Relaxed point defects in K3TaNb2O9 (P-3)

Each is one defect in a periodic cell, named by the atoms that it adds and removes. Nearby atoms may have rearranged, and its site needn't be the most stable one. Unless it was free, the lattice is the bulk crystal's, which may come from another functional.

Ta in place of one O atom (K24Nb16O71Ta9, charge +6, atomic moments summing to 0.8 μB), loosely relaxed in r2SCAN:
120
Lattice="10.9015 0 0 5.4508 9.441 0 0 0 17.7292" pbc="T T T"
Ta 13.641 4.917 0.41
K 8.205 7.938 0.549
K 5.635 2.966 0.555
K 10.735 2.984 0.597
K 13.53 8.232 0.552
O 12.118 5.128 1.627
O 3.806 5.881 1.589
O 3.928 0.585 1.659
O 9.425 0.615 1.686
O 6.767 0.995 1.69
O 1.284 1.099 1.668
O 8.445 3.095 1.695
O 3.021 3.316 1.668
O 6.511 5.173 1.739
O 9.33 5.839 1.694
O 5.852 7.812 1.717
O 11.195 7.805 1.676
Nb 0.014 0.024 2.707
Nb 5.491 0.002 2.708
Nb 8.127 4.671 2.708
Nb 2.752 1.485 3.045
Nb 10.75 6.346 3.054
Nb 5.552 6.374 3.108
Nb 8.194 1.561 3.153
Nb 13.571 4.681 3.234
O 1.628 0.349 4.026
O 4.359 1.153 4.023
O 9.691 5.086 4.023
O 4.989 7.936 4.044
O 10.361 7.888 4.037
O 6.991 0.369 4.074
O 9.825 1.138 4.074
O 7.727 3.184 4.076
O 4.309 5.105 4.052
O 12.438 5.925 4.075
O 7.083 5.959 4.071
O 2.238 3.117 4.156
K 5.476 3.099 5.511
K 10.812 3.153 5.519
K 8.17 7.889 5.536
K 13.641 7.905 5.515
K 0.032 0.006 6.481
K 8.156 4.752 6.485
K 10.881 9.413 6.479
K 2.716 4.706 6.68
O 6.584 2.024 7.658
O 12.061 2.062 7.68
O 3.94 2.681 7.681
O 9.37 2.726 7.666
O 5.819 4.688 7.685
O 11.256 4.69 7.683
O 9.308 6.77 7.695
O 14.771 6.773 7.687
O 6.643 7.423 7.696
O 12.095 7.413 7.688
O 8.555 9.401 7.696
O 14.033 9.395 7.663
Ta 8.18 1.567 8.641
Ta 2.732 1.566 8.701
Ta 5.442 6.292 8.706
Ta 10.884 6.289 8.703
Ta 5.46 3.14 8.997
Ta 10.905 3.137 9
Ta 8.162 7.865 9.017
Ta 13.614 7.866 9.001
O 2.358 0.036 10.033
O 7.781 0.036 9.981
O 4.256 2.024 10.027
O 9.715 1.982 9.975
O 1.591 2.675 10.024
O 7.053 2.679 9.975
O 5.069 4.741 10.026
O 10.548 4.736 10.033
O 12.406 6.745 10.031
O 6.938 6.762 10.039
O 4.267 7.358 10.041
O 9.725 7.352 10.04
K 8.16 4.736 11.122
K 13.625 4.729 11.13
K 10.903 9.394 11.137
K 5.458 9.421 11.16
K 8.187 1.569 12.057
K 2.758 1.548 12.185
K 5.454 6.291 12.208
K 10.86 6.267 12.191
O 5.983 1.415 13.475
O 9.207 3.523 13.474
O 6.638 4.262 13.509
O 8.563 6.215 13.54
O 9.385 9.009 13.547
O 11.348 1.537 13.553
O 12.04 8.163 13.637
O 6.544 8.312 13.592
O 14.791 9.203 13.59
O 3.804 3.476 14.031
O 12.056 4.403 14.053
O 14.311 6.289 14.226
Nb 5.602 2.948 14.441
Nb 10.703 3.071 14.457
Nb 8.186 7.844 14.479
Nb 13.698 8.104 14.583
Nb 8.108 4.737 14.892
Nb 10.895 9.346 14.916
Nb 0.105 0.014 14.97
Nb 2.729 4.717 15.102
O 5.146 1.561 15.873
O 10.724 1.709 15.949
O 6.821 3.629 15.901
O 9.667 4.113 15.894
O 7.848 6.312 15.918
O 9.689 8.295 15.917
O 7.08 8.911 15.947
O 12.557 9.004 15.935
O 15.184 8.418 15.988
O 3.677 3.953 16.724
O 13.148 6.045 16.68
K 2.817 1.411 17.128
K 8.234 1.671 17.091
K 10.557 6.259 17.154
K 5.626 6.443 17.152

Ta in place of one O atom (K24Nb16O71Ta9, charge -2, atomic moments summing to 0.7 μB), loosely relaxed in r2SCAN:
120
Lattice="10.9015 0 0 5.4508 9.441 0 0 0 17.7292" pbc="T T T"
K 5.53 3.185 0.612
K 8.097 7.777 0.587
K 13.749 7.836 0.632
K 10.642 2.971 0.756
O 2.742 3.122 1.063
O 12.266 5.26 1.206
O 3.901 0.509 1.563
O 1.181 1 1.633
O 4.226 5.584 1.624
O 9.502 5.723 1.701
O 11.274 7.893 1.669
O 6.666 1.151 1.809
O 6.79 5.316 1.777
O 5.76 7.792 1.802
O 9.321 0.534 1.855
O 8.411 3.074 1.866
Nb 2.789 4.588 2.578
Nb 5.356 0.083 2.701
Nb 2.686 1.783 2.799
Nb 5.507 9.414 2.846
Nb 8.259 4.702 2.867
Nb 10.933 6.389 2.956
Nb 5.472 6.209 3.124
Nb 8.17 1.516 3.231
O 12.6 5.975 3.743
O 12.678 3.267 3.762
O 4.247 1.267 3.942
O 1.542 0.522 4.044
O 10.381 7.929 4.002
O 4.232 5.052 4.071
O 9.79 5.238 4.125
O 6.896 0.429 4.185
O 7.036 5.698 4.207
O 5.149 7.81 4.198
O 9.723 0.952 4.256
O 7.957 3.154 4.283
K 8.085 7.902 5.307
K 5.528 3.126 5.366
K 10.712 3.093 5.409
K 13.672 7.876 5.359
K 13.527 4.645 6.21
K 10.795 9.423 6.339
K 8.206 4.795 6.45
K 5.521 9.437 6.416
O 6.55 1.944 7.735
O 11.991 2.064 7.707
O 3.87 2.739 7.689
O 5.886 4.642 7.702
O 11.307 4.729 7.695
O 14.733 6.673 7.698
O 9.325 6.81 7.676
O 6.63 7.409 7.688
O 12.103 7.505 7.676
O 8.516 9.423 7.688
O 14.104 9.428 7.725
O 9.322 2.781 7.754
Ta 2.681 1.581 8.707
Ta 8.169 1.579 8.747
Ta 5.445 6.253 8.695
Ta 10.914 6.35 8.684
Ta 5.422 3.12 9.004
Ta 10.884 3.189 9.035
Ta 8.148 7.867 9.016
Ta 13.664 7.884 8.997
O 2.213 0.023 9.995
O 7.797 0.039 10.033
O 4.243 1.938 9.99
O 1.584 2.724 10.025
O 7.02 2.71 10.026
O 4.965 4.727 9.987
O 10.501 4.814 10.009
O 7.023 6.622 9.985
O 12.446 6.76 9.992
O 4.371 7.45 9.983
O 9.776 7.484 9.988
O 9.707 2.036 10.057
K 5.504 0.029 11.343
K 13.54 4.782 11.325
K 8.275 4.645 11.396
K 10.834 0.038 11.485
K 2.85 1.599 12.401
K 5.505 6.124 12.381
K 10.886 6.472 12.367
K 8.079 1.666 12.518
O 13.95 6.498 13.413
O 4.048 3.796 13.48
O 9.384 8.88 13.532
O 5.662 1.566 13.614
O 6.764 4.093 13.632
O 8.554 6.163 13.571
O 6.526 8.267 13.606
O 12.087 8.455 13.632
O 11.926 4.533 13.701
O 14.781 9.219 13.821
O 9.458 3.481 13.856
O 11.758 1.577 14.061
Nb 8.118 7.791 14.584
Nb 13.611 4.771 14.653
Nb 5.422 3.161 14.755
Nb 13.666 7.836 14.774
Nb 8.307 4.601 14.945
Nb 10.892 9.426 14.917
Nb 10.905 0.072 15.065
Nb 11.232 3.251 15.132
O 9.561 8.472 15.95
O 5.236 1.595 16.05
O 7.985 6.304 15.963
O 6.925 8.702 16.037
O 6.908 3.708 16.064
O 13.256 6.221 16.146
O 15.145 8.188 16.054
O 12.386 8.842 16.06
O 10.502 1.538 16.222
O 4.049 4.022 16.152
O 9.76 4.225 16.221
K 2.795 1.209 16.994
K 5.624 6.227 17.114
K 10.676 6.504 17.108
K 8.055 1.536 17.197
Ta 13.204 4.442 17.228

Ta in place of one K atom (K23Nb16O72Ta9, charge +4), loosely relaxed in r2SCAN:
120
Lattice="10.9015 0 0 5.4508 9.441 0 0 0 17.7292" pbc="T T T"
K 5.455 3.118 0.481
Ta 10.899 3.14 0.451
K 8.197 7.873 0.478
K 13.602 7.881 0.481
O 11.634 1.664 1.47
O 9.249 3.246 1.465
O 11.821 4.521 1.472
O 6.648 5.189 1.575
O 3.888 5.808 1.578
O 5.817 7.889 1.579
O 3.83 0.444 1.721
O 9.199 0.428 1.674
O 6.649 1.151 1.707
O 3.214 3.024 1.679
O 9.4 5.973 1.673
O 11.313 7.806 1.716
Nb 10.851 0.01 2.571
Nb 2.733 4.666 2.564
Nb 8.208 4.754 2.567
Nb 10.898 9.432 2.641
Nb 5.446 6.291 2.978
Nb 8.168 1.4 3.11
Nb 2.875 1.651 3.119
Nb 10.757 6.371 3.114
O 7.653 3.146 3.647
O 1.604 0.352 3.671
O 12.521 5.937 3.667
O 4.288 5.067 3.898
O 7.09 5.897 3.897
O 4.962 7.91 3.898
O 9.812 1.077 4.034
O 2.329 3.245 4.032
O 9.646 5.108 4.031
O 7.029 0.253 4.054
O 4.438 1.239 4.061
O 10.33 7.931 4.056
K 10.903 3.14 5.42
K 5.536 3.227 5.459
K 13.651 7.751 5.459
K 8.064 7.898 5.459
K 10.861 0.021 6.493
K 2.723 4.671 6.492
K 8.22 4.74 6.495
K 10.901 9.437 6.48
O 6.605 2.039 7.69
O 12.062 2.063 7.674
O 3.947 2.704 7.684
O 9.386 2.678 7.674
O 5.867 4.692 7.701
O 11.259 4.69 7.675
O 14.762 6.734 7.699
O 9.309 6.782 7.684
O 6.632 7.445 7.699
O 12.095 7.416 7.69
O 8.557 9.417 7.69
O 14.003 9.387 7.685
Ta 2.734 1.584 8.71
Ta 8.182 1.556 8.71
Ta 5.451 6.291 8.72
Ta 10.886 6.293 8.71
Ta 5.464 3.146 9.016
Ta 10.901 3.145 9.005
Ta 8.169 7.878 9.016
Ta 13.62 7.853 9.016
O 2.317 0.045 10.023
O 7.789 0.022 10.025
O 4.256 2.015 10.026
O 9.721 1.988 10.019
O 1.592 2.705 10.018
O 7.055 2.685 10.023
O 5.056 4.749 10.029
O 10.482 4.745 10.017
O 6.981 6.727 10.03
O 12.424 6.707 10.024
O 4.309 7.402 10.029
O 9.751 7.399 10.025
K 5.45 -0.001 11.224
K 2.744 4.721 11.312
K 8.163 4.735 11.311
K 5.441 9.421 11.307
K 2.73 1.547 12.3
K 8.151 1.58 12.299
K 5.452 6.291 12.286
K 10.918 6.31 12.299
O 5.741 1.592 13.539
O 12.138 8.393 13.538
O 9.377 8.891 13.538
O 3.704 3.636 13.734
O 8.623 6.11 13.731
O 14.925 9.129 13.727
O 6.596 4.384 13.79
O 14.137 6.254 13.797
O 6.527 8.239 13.789
O 11.493 1.6 14.085
O 9.268 3.414 14.076
O 11.951 4.43 14.079
Nb 5.337 3.141 14.606
Nb 8.236 7.769 14.607
Nb 13.68 7.966 14.606
Nb 10.9 9.439 14.877
Nb 10.902 3.151 15.041
Nb 8.092 4.636 15.168
Nb 13.599 4.833 15.171
Nb 5.563 9.408 15.16
O 5.072 1.578 15.926
O 9.715 8.324 15.927
O 12.454 8.969 15.928
O 6.843 3.56 16.083
O 4.193 4.15 16.12
O 7.928 6.274 16.116
O 13.294 6.454 16.086
O 15.122 8.464 16.117
O 7.113 8.86 16.084
O 10.762 1.681 16.57
O 12.247 3.769 16.564
O 9.69 4.008 16.56
K 2.822 1.53 17.134
K 8.09 1.502 17.13
K 5.445 6.298 17.093
K 10.888 6.4 17.132

Ta in place of one K atom (K23Nb16O72Ta9, charge +3, atomic moments summing to 0.9 μB), loosely relaxed in r2SCAN:
120
Lattice="10.9015 0 0 5.4508 9.441 0 0 0 17.7292" pbc="T T T"
Ta 10.897 3.133 0.398
K 5.459 3.167 0.483
K 13.62 7.833 0.492
K 8.191 7.851 0.5
O 11.903 4.438 1.31
O 11.575 1.615 1.367
O 9.275 3.289 1.362
O 6.643 5.197 1.605
O 3.927 5.791 1.581
O 5.819 7.911 1.58
O 9.137 0.411 1.724
O 3.235 2.985 1.715
O 9.483 5.985 1.682
O 3.803 0.417 1.78
O 6.615 1.231 1.784
O 11.361 7.863 1.778
Nb 10.832 0.027 2.556
Nb 2.743 4.681 2.57
Nb 8.22 4.747 2.586
Nb 5.442 0.008 2.681
Nb 5.458 6.294 3.003
Nb 8.141 1.402 3.186
Nb 2.888 1.676 3.166
Nb 10.657 6.41 3.18
O 12.479 5.956 3.549
O 1.565 0.408 3.679
O 7.669 3.143 3.724
O 4.272 5.094 3.937
O 7.11 5.964 3.906
O 4.953 7.931 3.899
O 7.012 0.245 4.128
O 9.822 1.1 4.053
O 4.436 1.275 4.124
O 2.298 3.274 4.053
O 9.679 5.027 4.077
O 10.261 7.989 4.111
K 10.91 3.114 5.418
K 13.649 7.704 5.431
K 5.54 3.256 5.469
K 8.003 7.947 5.466
K 8.233 4.741 6.446
K 10.83 0.028 6.462
K 2.713 4.66 6.472
K 10.9 9.436 6.477
O 6.593 2.035 7.706
O 12.056 2.046 7.689
O 3.938 2.722 7.705
O 9.376 2.677 7.683
O 5.889 4.699 7.723
O 11.26 4.683 7.682
O 14.755 6.719 7.711
O 9.295 6.773 7.696
O 12.088 7.409 7.692
O 6.615 7.473 7.723
O 8.57 9.42 7.711
O 13.997 9.383 7.69
Ta 2.734 1.584 8.724
Ta 8.173 1.553 8.716
Ta 5.449 6.295 8.735
Ta 10.879 6.287 8.712
Ta 10.895 3.139 9.009
Ta 5.462 3.152 9.031
Ta 13.615 7.849 9.017
Ta 8.167 7.878 9.029
O 2.316 0.043 10.037
O 7.77 0.018 10.024
O 4.26 2.011 10.037
O 9.718 1.976 10.022
O 1.588 2.705 10.025
O 7.055 2.69 10.033
O 10.473 4.74 10.019
O 5.038 4.753 10.039
O 6.986 6.717 10.04
O 12.423 6.699 10.023
O 4.309 7.417 10.034
O 9.756 7.404 10.03
K 2.725 4.72 11.343
K 8.171 4.722 11.347
K 5.452 9.43 11.347
K 10.897 9.439 11.252
K 2.736 1.557 12.312
K 8.165 1.564 12.306
K 5.451 6.288 12.306
K 10.915 6.304 12.305
O 5.792 1.577 13.556
O 12.108 8.367 13.554
O 9.37 8.93 13.561
O 3.754 3.613 13.716
O 8.642 6.144 13.734
O 14.894 9.11 13.731
O 6.631 4.378 13.775
O 14.11 6.241 13.761
O 6.53 8.249 13.781
O 12.022 4.364 13.924
O 11.431 1.553 13.951
O 9.289 3.479 13.952
Nb 5.386 3.143 14.599
Nb 8.221 7.793 14.611
Nb 13.663 7.928 14.6
Nb 10.921 3.135 14.885
Nb 10.903 9.439 14.906
Nb 8.144 4.649 15.17
Nb 13.605 4.782 15.155
Nb 5.53 9.419 15.175
O 5.088 1.59 15.939
O 9.705 8.334 15.948
O 12.456 8.947 15.944
O 6.902 3.548 16.071
O 4.248 4.185 16.084
O 7.911 6.284 16.104
O 13.268 6.406 16.063
O 15.125 8.4 16.101
O 7.097 8.882 16.086
O 10.716 1.657 16.427
O 12.302 3.699 16.39
O 9.742 4.04 16.429
K 5.471 6.295 17.121
K 2.845 1.509 17.184
K 8.066 1.482 17.187
K 10.903 6.42 17.176

Nb in place of one O atom (K24Nb17O71Ta8, charge +1, atomic moments summing to 1.7 μB), loosely relaxed in r2SCAN:
120
Lattice="10.9015 0 0 5.4508 9.441 0 0 0 17.7292" pbc="T T T"
Nb 2.753 4.724 0.049
K 8.247 7.828 0.506
K 5.624 2.995 0.599
K 10.743 3.074 0.648
K 13.601 8.061 0.576
O 12.106 5.254 1.531
O 3.063 3.127 1.56
O 3.98 5.851 1.571
O 3.907 0.504 1.681
O 6.746 0.981 1.741
O 1.249 1.126 1.71
O 6.604 5.216 1.695
O 9.392 5.731 1.663
O 11.186 7.79 1.661
O 5.873 7.86 1.704
O 9.381 0.554 1.762
O 8.427 3.049 1.755
Nb 0.036 0.016 2.742
Nb 2.75 4.743 2.75
Nb 8.153 4.677 2.732
Nb 10.903 9.401 2.722
Nb 2.756 1.568 3.04
Nb 5.491 6.328 3.039
Nb 10.863 6.272 3.01
Nb 8.177 1.534 3.185
O 2.397 3.184 4.039
O 9.695 5.101 4.047
O 4.257 5.221 4.044
O 12.446 5.803 4.021
O 10.44 7.843 4.039
O 6.992 0.334 4.122
O 1.594 0.438 4.078
O 4.362 1.112 4.052
O 9.806 1.133 4.136
O 7.719 3.16 4.127
O 7.046 5.858 4.065
O 5.076 7.926 4.072
K 5.396 3.17 5.423
K 10.941 3.173 5.414
K 13.66 7.808 5.412
K 8.162 7.868 5.415
K 0.007 0.009 6.413
K 8.171 4.726 6.398
K 13.612 4.728 6.414
K 10.892 9.43 6.396
O 6.559 2.012 7.704
O 12.005 2.046 7.702
O 3.888 2.743 7.704
O 9.343 2.742 7.698
O 5.865 4.675 7.711
O 11.301 4.707 7.69
O 14.764 6.733 7.698
O 9.301 6.76 7.682
O 6.632 7.444 7.688
O 12.101 7.455 7.684
O 8.566 9.431 7.69
O 14.042 9.411 7.697
Ta 2.692 1.588 8.708
Ta 8.163 1.573 8.7
Ta 5.458 6.285 8.708
Ta 10.896 6.32 8.689
Ta 5.424 3.139 9.021
Ta 10.876 3.179 9.015
Ta 8.165 7.887 8.996
Ta 13.638 7.864 9.008
O 2.248 0.042 9.995
O 7.798 0.026 10.022
O 4.221 1.993 10.026
O 9.681 2.037 10.024
O 7.002 2.653 10.033
O 12.469 2.73 10.023
O 5.025 4.748 10.028
O 10.458 4.794 10.003
O 7.005 6.701 10.003
O 12.444 6.711 10.007
O 4.332 7.415 10.015
O 9.786 7.494 9.977
K 10.833 0.039 11.295
K 5.498 0.062 11.293
K 8.142 4.67 11.274
K 13.602 4.736 11.375
K 2.675 1.472 12.307
K 8.183 1.561 12.343
K 5.48 6.352 12.308
K 10.8 6.427 12.266
O 8.411 6.227 13.493
O 6.621 8.459 13.544
O 9.446 8.944 13.541
O 11.224 1.632 13.635
O 9.249 3.66 13.607
O 12.114 8.335 13.638
O 5.851 1.559 13.673
O 6.46 4.324 13.71
O 14.054 6.252 13.723
O 14.831 9.041 13.68
O 3.687 3.445 13.819
O 11.831 4.659 13.863
Nb 8.194 7.838 14.52
Nb 10.877 3.182 14.745
Nb 13.697 7.851 14.701
Nb 5.364 3.068 14.759
Nb 8.1 4.66 14.89
Nb 0.06 0.035 14.975
Nb 13.471 4.643 14.981
Nb 10.945 9.38 14.96
O 7.958 6.286 15.924
O 9.682 8.297 15.918
O 6.885 3.588 16.024
O 15.188 8.396 16.035
O 7.041 8.8 15.954
O 12.485 8.891 16.034
O 5.117 1.515 16.057
O 10.832 1.62 16.108
O 9.626 4.023 16.061
O 13.433 6.279 16.23
O 4.074 3.992 16.305
K 2.687 1.391 17.129
K 8.261 1.581 17.128
K 10.744 6.256 17.072
K 5.616 6.363 17.111

Nb in place of one O atom (K24Nb17O71Ta8, charge +3), loosely relaxed in r2SCAN:
120
Lattice="10.9015 0 0 5.4508 9.441 0 0 0 17.7292" pbc="T T T"
K 5.624 3.048 0.628
K 10.755 3.038 0.619
K 8.206 7.893 0.577
K 13.561 8.085 0.644
O 2.957 3.172 1.395
O 12.126 5.313 1.376
O 3.997 5.779 1.447
O 3.91 0.587 1.666
O 1.235 1.061 1.676
O 6.649 5.241 1.7
O 9.407 5.793 1.687
O 5.816 7.832 1.702
O 11.149 7.867 1.679
O 9.365 0.567 1.766
O 6.736 1.048 1.761
O 8.473 3.08 1.771
Nb 5.444 0.038 2.742
Nb 8.188 4.699 2.749
Nb 13.632 4.757 2.664
Nb 5.452 9.435 2.743
Nb 2.702 1.546 3.019
Nb 10.833 6.366 3.039
Nb 5.518 6.31 3.052
Nb 8.184 1.564 3.209
O 2.259 3.218 3.881
O 4.265 5.12 3.922
O 12.509 5.909 3.877
O 4.309 1.169 4.047
O 1.586 0.412 4.063
O 6.965 0.393 4.138
O 9.802 1.107 4.144
O 7.767 3.195 4.144
O 9.729 5.148 4.064
O 7.055 5.875 4.083
O 5.044 7.891 4.066
O 10.413 7.903 4.068
K 5.437 3.163 5.442
K 10.909 3.156 5.439
K 13.637 7.846 5.44
K 8.151 7.872 5.479
K 8.18 4.719 6.443
K 13.614 4.712 6.408
K 5.453 9.438 6.444
K 10.887 9.431 6.434
O 6.578 2.024 7.679
O 12.04 2.028 7.694
O 3.909 2.724 7.693
O 9.37 2.71 7.682
O 5.852 4.686 7.698
O 11.303 4.679 7.696
O 9.296 6.741 7.712
O 14.751 6.727 7.695
O 6.633 7.444 7.714
O 12.082 7.423 7.693
O 8.581 9.401 7.713
O 14.025 9.388 7.682
Ta 2.725 1.569 8.706
Ta 8.171 1.559 8.677
Ta 5.443 6.288 8.71
Ta 10.889 6.28 8.708
Ta 5.451 3.141 9.003
Ta 10.896 3.133 9.007
Ta 8.168 7.863 9.033
Ta 13.613 7.853 9.003
O 2.321 0.033 10.033
O 7.758 0.02 9.999
O 4.254 2.004 10.023
O 9.705 1.976 10.003
O 1.586 2.688 10.026
O 7.041 2.676 10.003
O 5.05 4.741 10.027
O 10.494 4.736 10.025
O 6.966 6.723 10.039
O 12.424 6.705 10.026
O 4.292 7.388 10.027
O 9.758 7.395 10.037
K 2.731 4.713 11.25
K 8.153 4.707 11.256
K 5.44 9.42 11.263
K 10.897 9.434 11.255
K 8.166 1.537 12.205
K 2.718 1.561 12.256
K 5.438 6.273 12.268
K 10.898 6.29 12.265
O 5.929 1.528 13.646
O 11.317 1.523 13.647
O 9.238 3.539 13.613
O 8.578 6.216 13.591
O 6.531 8.302 13.61
O 9.376 9.023 13.584
O 6.587 4.302 13.679
O 12.039 8.271 13.686
O 14.753 9.092 13.703
O 3.812 3.501 13.833
O 12.067 4.313 13.871
O 14.127 6.282 13.875
Nb 8.172 7.849 14.521
Nb 10.771 3.086 14.625
Nb 5.49 3.048 14.672
Nb 13.646 7.948 14.729
Nb 8.134 4.715 14.989
Nb 13.615 4.706 15
Nb 5.478 9.43 15.007
Nb 10.894 9.394 14.985
O 5.155 1.563 16.031
O 10.653 1.636 16.042
O 6.896 3.637 16.047
O 9.691 4.132 16.018
O 7.894 6.33 15.967
O 9.625 8.359 15.957
O 7.014 8.854 15.976
O 15.133 8.387 16.074
O 12.448 8.91 16.065
O 13.31 6.276 16.337
O 4.087 4.048 16.353
K 2.746 1.392 17.114
K 10.659 6.341 17.117
K 8.196 1.585 17.184
K 5.632 6.413 17.154
Nb 13.613 4.779 17.718

Nb in place of one O atom (K24Nb17O71Ta8, charge +5), loosely relaxed in r2SCAN:
120
Lattice="10.9015 0 0 5.4508 9.441 0 0 0 17.7292" pbc="T T T"
Nb 13.632 4.959 0.115
K 10.809 3.012 0.582
K 8.198 7.952 0.567
K 13.575 8.158 0.602
K 5.577 3.063 0.652
O 12.217 5.268 1.447
O 3.964 5.652 1.549
O 3.931 0.614 1.614
O 1.262 1.018 1.62
O 2.958 3.257 1.558
O 9.409 0.58 1.74
O 6.772 1.072 1.728
O 6.664 5.211 1.72
O 9.414 5.853 1.705
O 5.814 7.778 1.704
O 11.197 7.883 1.671
O 8.545 3.098 1.765
Nb 5.478 0.075 2.71
Nb 5.47 9.412 2.731
Nb 8.227 4.691 2.752
Nb 2.718 1.534 2.951
Nb 2.741 4.695 3.024
Nb 10.814 6.422 3.046
Nb 5.566 6.293 3.076
Nb 8.221 1.566 3.197
O 12.55 6.008 3.901
O 1.613 0.395 4.002
O 4.324 1.223 3.975
O 2.202 3.175 4.018
O 4.322 5.059 4.035
O 10.379 7.947 4.043
O 6.968 0.416 4.11
O 9.82 1.061 4.131
O 7.824 3.198 4.137
O 9.779 5.156 4.056
O 7.095 5.889 4.088
O 5.049 7.862 4.054
K 5.502 3.091 5.499
K 10.828 3.129 5.498
K 8.143 7.893 5.498
K 13.667 7.913 5.491
K 8.171 4.753 6.484
K 5.481 9.432 6.48
K 10.865 9.401 6.467
K 13.609 4.701 6.574
O 6.56 1.996 7.686
O 12.029 2.048 7.692
O 3.912 2.695 7.692
O 9.346 2.713 7.683
O 5.832 4.668 7.695
O 11.261 4.679 7.69
O 14.765 6.742 7.688
O 9.314 6.776 7.689
O 6.643 7.412 7.694
O 12.097 7.407 7.683
O 8.541 9.405 7.695
O 14.038 9.385 7.685
Ta 2.707 1.567 8.706
Ta 8.159 1.55 8.671
Ta 5.445 6.277 8.703
Ta 10.886 6.284 8.702
Ta 5.44 3.13 9.009
Ta 10.875 3.135 9.01
Ta 13.615 7.847 9.002
Ta 8.166 7.862 9.015
O 2.332 0.026 10.029
O 7.75 0.009 9.994
O 4.225 2.023 10.038
O 9.685 1.981 10.003
O 1.558 2.67 10.032
O 7.025 2.66 10.005
O 5.064 4.738 10.032
O 10.495 4.739 10.029
O 6.96 6.733 10.03
O 12.417 6.706 10.024
O 4.283 7.365 10.03
O 9.746 7.382 10.031
K 2.731 4.698 11.158
K 8.132 4.705 11.2
K 10.875 9.432 11.208
K 16.337 9.422 11.188
K 8.141 1.521 12.122
K 2.689 1.518 12.209
K 5.462 6.311 12.214
K 10.872 6.285 12.209
O 11.271 1.502 13.58
O 9.119 3.495 13.564
O 8.583 6.226 13.591
O 6.562 8.316 13.598
O 9.402 9.057 13.605
O 14.765 9.109 13.606
O 6.006 1.534 13.671
O 6.512 4.364 13.709
O 12.02 8.253 13.651
O 3.736 3.34 13.942
O 11.997 4.312 13.927
O 14.165 6.242 13.935
Nb 10.655 3.041 14.512
Nb 8.202 7.868 14.509
Nb 13.662 8.007 14.597
Nb 5.523 3.023 14.675
Nb 2.714 4.667 14.912
Nb 8.101 4.752 14.981
Nb 5.511 9.412 14.983
Nb 10.914 9.392 15.006
O 9.683 4.126 15.95
O 5.158 1.568 16.048
O 10.619 1.637 15.972
O 7.899 6.353 15.972
O 9.671 8.344 15.965
O 15.167 8.296 15.972
O 7.055 8.915 15.959
O 12.54 8.934 15.996
O 6.873 3.656 16.054
O 3.997 4.197 16.431
O 13.115 6.087 16.403
K 2.746 1.494 17.096
K 10.575 6.298 17.149
K 8.194 1.649 17.18
K 5.677 6.397 17.171

Nb in place of one O atom (K24Nb17O71Ta8, charge +7), loosely relaxed in r2SCAN:
120
Lattice="10.9015 0 0 5.4508 9.441 0 0 0 17.7292" pbc="T T T"
K 5.575 2.971 0.544
Nb 13.618 5.003 0.461
K 13.476 8.302 0.472
K 10.731 2.953 0.602
K 8.263 7.963 0.561
O 3.802 6.018 1.535
O 12.09 5.097 1.599
O 3.936 0.598 1.702
O 9.425 0.6 1.667
O 6.762 1.031 1.697
O 1.297 1.152 1.719
O 8.471 3.113 1.709
O 3.096 3.389 1.684
O 9.318 5.861 1.728
O 5.939 7.825 1.735
O 11.204 7.81 1.706
O 6.48 5.141 1.769
Nb 5.518 0.015 2.732
Nb 10.91 0.034 2.696
Nb 8.118 4.679 2.726
Nb 2.761 1.433 3.122
Nb 5.568 6.406 3.115
Nb 10.73 6.369 3.104
Nb 8.211 1.58 3.155
Nb 2.678 4.63 3.273
O 1.655 0.266 4.041
O 9.863 1.185 4.047
O 4.319 5.092 4.016
O 12.44 5.914 4.043
O 4.916 7.956 4.007
O 7.027 0.372 4.073
O 4.386 1.136 4.068
O 7.726 3.192 4.082
O 9.668 5.11 4.057
O 7.082 6 4.081
O 10.373 7.906 4.077
O 2.233 3.085 4.195
K 5.478 3.108 5.513
K 10.808 3.17 5.54
K 13.615 7.884 5.518
K 8.205 7.863 5.582
K 8.142 4.732 6.507
K 5.464 9.433 6.481
K 10.906 9.415 6.503
K 2.728 4.706 6.704
O 6.588 2.048 7.636
O 14.004 9.394 7.642
O 12.067 2.033 7.685
O 3.939 2.665 7.671
O 9.38 2.713 7.661
O 5.792 4.699 7.664
O 11.271 4.663 7.697
O 9.312 6.736 7.712
O 14.772 6.789 7.674
O 6.653 7.426 7.698
O 12.092 7.386 7.687
O 8.581 9.378 7.71
Ta 8.172 1.567 8.624
Ta 2.743 1.545 8.7
Ta 5.439 6.304 8.694
Ta 10.893 6.26 8.713
Ta 10.91 3.106 9.005
Ta 5.458 3.151 8.979
Ta 8.175 7.843 9.028
Ta 13.607 7.867 8.991
O 7.754 0.037 9.96
O 4.257 2.045 10.024
O 9.703 1.964 9.973
O 1.581 2.618 10.038
O 7.052 2.694 9.953
O 5.073 4.752 10.012
O 12.409 6.743 10.035
O 6.933 6.759 10.041
O 4.266 7.372 10.031
O 2.407 0.015 10.051
O 10.582 4.703 10.052
O 9.723 7.299 10.06
K 2.725 4.702 11.057
K 8.181 4.735 11.095
K 5.488 9.428 11.138
K 10.874 9.38 11.084
K 8.134 1.568 12.011
K 2.791 1.54 12.17
K 5.466 6.284 12.164
K 10.884 6.25 12.182
O 5.925 1.431 13.42
O 9.181 3.449 13.497
O 6.649 4.245 13.476
O 9.394 8.981 13.523
O 11.463 1.533 13.63
O 8.6 6.178 13.551
O 12.049 8.163 13.606
O 6.557 8.26 13.611
O 14.817 9.282 13.571
O 3.783 3.585 13.997
O 14.338 6.316 14.123
Nb 5.577 2.966 14.391
O 11.973 4.426 14.387
Nb 10.64 2.987 14.508
Nb 8.22 7.814 14.472
Nb 13.721 8.171 14.517
Nb 8.09 4.721 14.896
Nb 10.899 9.36 14.869
Nb 5.603 9.403 14.985
Nb 13.666 4.841 15.054
O 5.111 1.581 15.817
O 12.628 9.13 15.84
O 6.735 3.674 15.883
O 9.602 4.059 15.933
O 7.866 6.304 15.92
O 9.751 8.275 15.892
O 15.229 8.304 15.923
O 10.61 1.64 15.969
O 7.135 8.92 15.957
O 13.078 6.049 16.612
O 3.477 3.923 16.676
K 8.173 1.764 17.12
K 2.841 1.406 17.175
K 10.497 6.211 17.164
K 5.685 6.432 17.205
